Relaxed surfaces of Sb2B9N9 (P321)

Miller indices refer to the conventional cell with roughly a = 4.3 Å, c = 15.3 Å. A slab's termination, or an adsorbate's site, needn't be the most stable one. Unless it was free, the lattice is the bulk crystal's, which may come from another functional.

A (0001) slab (9 B, 9 N and 2 Sb atoms), relaxed in r2SCAN+rVV10 with the first 8 atoms held:
20
Lattice="4.3221 0 0 -2.1611 3.7431 0 0 0 26.2605" pbc="T T F"
N 1.44 0 10.414
B 2.881 0 10.415
N -0.72 1.248 10.414
B 0.721 1.248 10.415
B -1.441 2.495 10.415
N 1.441 2.496 10.414
Sb 2.161 1.248 13.998
Sb 0 2.495 15.537
B 1.441 0 7.127
N 2.881 0 7.125
B -0.72 1.248 7.127
N 0.72 1.248 7.125
N -1.441 2.495 7.125
B 1.441 2.495 7.127
N 1.44 0.001 19.144
B 2.881 0 19.141
B 0.72 1.248 19.141
N 3.602 1.247 19.144
B -1.44 2.495 19.141
N 1.441 2.495 19.144

A (0001) slab (9 B, 9 N and 2 Sb atoms), relaxed in r2SCAN+rVV10 with the first 12 atoms held:
20
Lattice="4.3221 0 0 -2.1611 3.7431 0 0 0 25.9514" pbc="T T F"
N 1.44 0 12.263
B 2.881 0 12.262
N -0.72 1.247 12.263
B 0.72 1.248 12.262
B -1.441 2.495 12.262
N 1.441 2.495 12.263
B 1.441 0 15.537
N 2.881 0 15.537
B -0.72 1.248 15.537
N 0.72 1.248 15.537
N -1.441 2.495 15.537
B 1.441 2.495 15.537
Sb 2.161 1.248 7.139
Sb 0 2.495 8.671
N 1.441 0 18.824
B 2.881 0 18.822
N -0.72 1.248 18.824
B 0.72 1.248 18.822
B -1.441 2.495 18.822
N 1.441 2.495 18.824

A (11-23) slab (54 B, 54 N and 12 Sb atoms), relaxed in r2SCAN+rVV10 with the first 47 atoms held:
120
Lattice="7.4861 0 0 3.7431 16.5752 0 0 0 26.1684" pbc="T T F"
N 2.495 4.202 11.118
N 4.991 4.202 11.118
N 7.486 4.202 11.118
N 2.496 7.779 11.072
N 4.991 7.779 11.073
N 7.486 7.779 11.072
Sb 4.991 11.641 11.148
B 1.248 0.343 11.826
B 3.743 0.343 11.826
B 6.238 0.343 11.826
B 1.248 3.92 11.781
B 3.743 3.92 11.781
B 6.238 3.92 11.781
Sb 9.982 13.057 11.75
B 2.495 7.216 12.399
B 4.991 7.216 12.399
B 7.486 7.216 12.399
N 2.495 0.062 12.489
N 4.99 0.062 12.489
N 7.486 0.062 12.489
N 1.248 3.357 13.107
N 3.743 3.357 13.107
N 6.238 3.357 13.107
N 3.743 6.934 13.061
N 6.239 6.934 13.061
N 8.734 6.933 13.062
Sb 8.734 10.795 13.137
Sb 6.238 12.212 13.739
B 2.495 3.075 13.77
B 4.991 3.075 13.77
B 7.486 3.075 13.77
B 3.743 16.073 13.815
B 6.238 16.073 13.815
B 8.734 16.073 13.815
B 3.743 6.371 14.387
B 6.238 6.371 14.387
B 8.734 6.371 14.388
N 4.99 15.792 14.478
N 7.486 15.792 14.478
N 9.982 15.792 14.478
N 2.495 2.512 15.096
N 4.991 2.512 15.096
N 7.486 2.512 15.096
N 2.496 6.088 15.05
N 4.991 6.088 15.051
N 7.486 6.088 15.05
Sb 4.991 9.95 15.126
N 2.496 6.456 7.635
N 4.991 6.458 7.637
N 7.486 6.459 7.634
B 1.059 1.922 7.719
B 6.427 1.921 7.72
B 3.743 1.791 8.034
B 3.744 5.815 7.99
B 6.24 5.816 7.989
B 8.733 5.815 7.988
Sb 4.735 12.344 8.002
N 2.429 1.662 8.327
N 5.058 1.672 8.331
B 2.496 7.71 8.378
B 4.991 7.714 8.378
B 7.486 7.711 8.378
Sb 10.304 14.222 8.468
N 7.487 1.615 8.565
N 3.743 8.189 8.94
N 6.239 8.193 8.939
N 8.734 8.185 8.94
N 1.247 4.804 9.033
N 3.743 4.788 9.023
N 6.239 4.804 9.033
Sb 8.677 12.105 9.4
B 2.494 4.583 9.727
B 4.992 4.584 9.727
B 7.486 4.587 9.729
B 2.474 1.127 9.78
B 5.014 1.14 9.785
Sb 6.372 13.759 9.831
B 7.485 1.112 9.885
N 3.744 0.897 10.429
B 3.743 8.005 10.381
B 6.238 8.006 10.382
B 8.734 8.003 10.381
N 1.261 0.887 10.489
N 6.225 0.905 10.497
B 9.976 14.871 15.616
B 4.97 14.954 15.656
B 7.489 14.986 15.68
B 1.248 2.275 15.788
B 3.743 2.275 15.788
B 6.238 2.275 15.788
Sb 9.701 10.656 16.082
N 3.738 14.366 16.131
N 8.723 14.438 16.183
N 6.225 14.614 16.248
B 2.495 5.711 16.445
B 4.991 5.709 16.443
B 7.485 5.711 16.444
B 3.742 13.149 16.977
N 1.247 5.474 17.133
N 3.743 5.476 17.134
N 6.238 5.459 17.126
Sb 6.877 9.311 17.069
N 9.934 12.451 17.147
B 8.7 13.246 17.05
B 6.219 13.502 17.133
N 1.248 2.06 17.22
N 3.743 2.06 17.219
N 6.238 2.061 17.22
N 5.027 12.777 17.518
N 7.43 12.899 17.618
B 2.495 2.548 17.781
B 4.99 2.548 17.782
B 7.487 2.548 17.782
B 6.238 4.448 18.157
B 1.247 4.453 18.159
B 3.743 4.453 18.159
N 2.495 3.803 18.509
N 4.989 3.801 18.512
N 7.487 3.801 18.513
Sb 6.262 11.538 18.687

A (11-22) slab (54 B, 54 N and 12 Sb atoms), relaxed in r2SCAN+rVV10 with the first 46 atoms held:
120
Lattice="7.4861 0 0 0 15.8551 0 0 0 26.5562" pbc="T T F"
N 1.247 2.028 11.099
N 3.743 2.028 11.099
N 6.239 2.028 11.099
N 0 5.375 11.298
N 2.495 5.375 11.298
N 4.991 5.375 11.298
B 1.248 5.178 11.992
B 3.743 5.178 11.992
B 6.238 5.178 11.992
B 0 8.525 12.191
B 2.495 8.525 12.191
B 4.991 8.525 12.191
B 1.248 1.635 12.485
B 3.743 1.635 12.485
B 6.238 1.635 12.485
Sb 1.248 12.169 12.475
N 1.248 8.328 12.884
N 3.743 8.329 12.884
N 6.239 8.329 12.884
Sb 6.238 13.65 12.894
N 0 1.439 13.178
N 2.495 1.439 13.179
N 4.99 1.439 13.178
N 1.248 4.786 13.378
N 3.743 4.786 13.378
N 6.238 4.786 13.378
B 0 4.589 14.071
B 2.495 4.589 14.071
B 4.991 4.589 14.071
B 1.248 7.936 14.27
B 3.743 7.936 14.27
B 6.238 7.936 14.27
B 0 1.046 14.564
B 2.495 1.046 14.564
B 4.991 1.046 14.564
Sb 4.991 11.58 14.554
N 0 7.739 14.963
N 2.496 7.739 14.963
N 4.991 7.739 14.964
Sb 2.495 13.061 14.974
N 6.239 0.85 15.258
N 1.247 0.85 15.257
N 3.743 0.85 15.257
N 0 4.197 15.457
N 2.495 4.197 15.457
N 4.991 4.197 15.457
N 2.496 7.207 7.571
N 4.991 7.209 7.577
N 7.485 7.206 7.574
B 1.249 6.611 8.002
B 3.742 6.612 8.002
B 6.238 6.612 8.003
B 1.42 2.743 8.236
B 3.572 2.743 8.235
B 0 8.542 8.152
B 2.496 8.542 8.151
B 4.991 8.547 8.152
B 6.239 2.663 8.604
N 1.248 9.084 8.648
N 3.743 9.095 8.645
N 6.239 9.095 8.645
N 0.064 2.572 8.899
N 4.928 2.571 8.9
N 2.496 2.46 9.073
N 1.248 5.733 9.159
N 3.743 5.733 9.159
N 6.238 5.714 9.15
Sb 1.035 12.711 9.175
Sb 6.597 14.568 9.65
B 0.002 5.593 9.874
B 2.495 5.597 9.875
B 4.989 5.594 9.874
B 1.247 9.107 10.102
B 3.743 9.098 10.1
B 6.239 9.095 10.1
B 0.019 2.184 10.4
B 4.973 2.194 10.402
B 2.495 2.152 10.452
Sb 4.899 12.543 10.628
N 2.496 8.979 10.817
N 4.991 8.952 10.812
N 7.485 8.969 10.815
Sb 2.6 14.204 11.002
B 1.248 4.019 16.167
B 3.743 4.02 16.168
B 6.238 4.019 16.167
B -0.001 7.471 16.385
B 2.494 7.457 16.379
B 4.99 7.46 16.38
B 6.228 0.119 16.52
B 1.231 0.226 16.565
B 3.745 0.211 16.559
Sb 2.014 10.889 16.812
N 3.74 7.243 17.068
N 1.247 7.288 17.09
N 6.238 7.287 17.087
Sb 6.378 11.916 17.134
N 4.977 15.564 17.106
N 7.477 15.596 17.115
N 2.488 15.797 17.193
N 1.247 3.929 17.612
N 3.743 3.929 17.613
N 6.238 3.928 17.612
B 0.006 14.435 18.023
B 4.954 14.381 17.991
B 2.494 4.477 18.116
B 4.992 4.478 18.116
B 7.485 4.48 18.114
B 2.47 14.7 18.117
B 1.247 6.41 18.242
B 3.742 6.398 18.238
B 6.237 6.413 18.242
N 6.228 13.694 18.199
Sb 4.483 10.288 18.276
N 3.664 13.977 18.478
N 1.271 14.053 18.545
N 2.493 5.812 18.683
N 4.992 5.813 18.681
N 7.485 5.816 18.676
Sb 2.504 12.41 19.25
